Relaxed structures: Fm-3m Pt(100) on Fm-3m TbAs(100)

9 cells of Pt(100) on 4 of TbAs(100), with [01-1] along [011]; the film is strained by −1.3% and −1.3% in the plane and +2.2% along its normal. The learned potential PET-MAD placed the film on the substrate, for up to three pairs of terminations. DFT then relaxed up to 6 Å on each side of the interface, with the rest of the substrate held and the rest of the film rigid, and the same atoms of each slab alone.

The strained slab of Fm-3m Pt(100) alone (Pt54), relaxed in r2SCAN+rVV10:
54
Lattice="8.2364 0 0 0 8.2364 0 0 0 23.04" pbc="T T F"
Pt 2.058 2.052 6.558
Pt 4.803 2.052 6.559
Pt 7.548 2.052 6.559
Pt 2.058 4.798 6.559
Pt 4.803 4.797 6.559
Pt 7.548 4.797 6.559
Pt 2.058 7.543 6.559
Pt 4.803 7.543 6.559
Pt 7.548 7.542 6.559
Pt 0.685 0.679 8.528
Pt 3.431 0.679 8.528
Pt 6.176 0.679 8.528
Pt 0.685 3.425 8.528
Pt 3.431 3.425 8.528
Pt 6.176 3.424 8.528
Pt 0.685 6.17 8.528
Pt 3.431 6.17 8.528
Pt 6.176 6.17 8.528
Pt 2.058 2.051 10.521
Pt 4.804 2.051 10.521
Pt 7.549 2.051 10.521
Pt 2.058 4.796 10.521
Pt 4.804 4.796 10.521
Pt 7.549 4.796 10.521
Pt 2.058 7.542 10.521
Pt 4.804 7.542 10.521
Pt 7.549 7.542 10.521
Pt 0.686 0.677 12.517
Pt 3.432 0.677 12.517
Pt 6.177 0.677 12.517
Pt 0.686 3.422 12.517
Pt 3.432 3.422 12.517
Pt 6.177 3.422 12.517
Pt 0.686 6.168 12.517
Pt 3.432 6.168 12.517
Pt 6.177 6.168 12.517
Pt 2.058 2.049 14.519
Pt 4.804 2.049 14.519
Pt 7.549 2.049 14.519
Pt 2.058 4.795 14.519
Pt 4.804 4.795 14.519
Pt 7.549 4.795 14.519
Pt 2.058 7.54 14.519
Pt 4.804 7.54 14.519
Pt 7.549 7.54 14.519
Pt 0.686 0.679 16.471
Pt 3.432 0.679 16.471
Pt 6.177 0.679 16.471
Pt 0.686 3.425 16.471
Pt 3.432 3.425 16.471
Pt 6.177 3.425 16.471
Pt 0.686 6.17 16.471
Pt 3.432 6.17 16.471
Pt 6.177 6.17 16.471
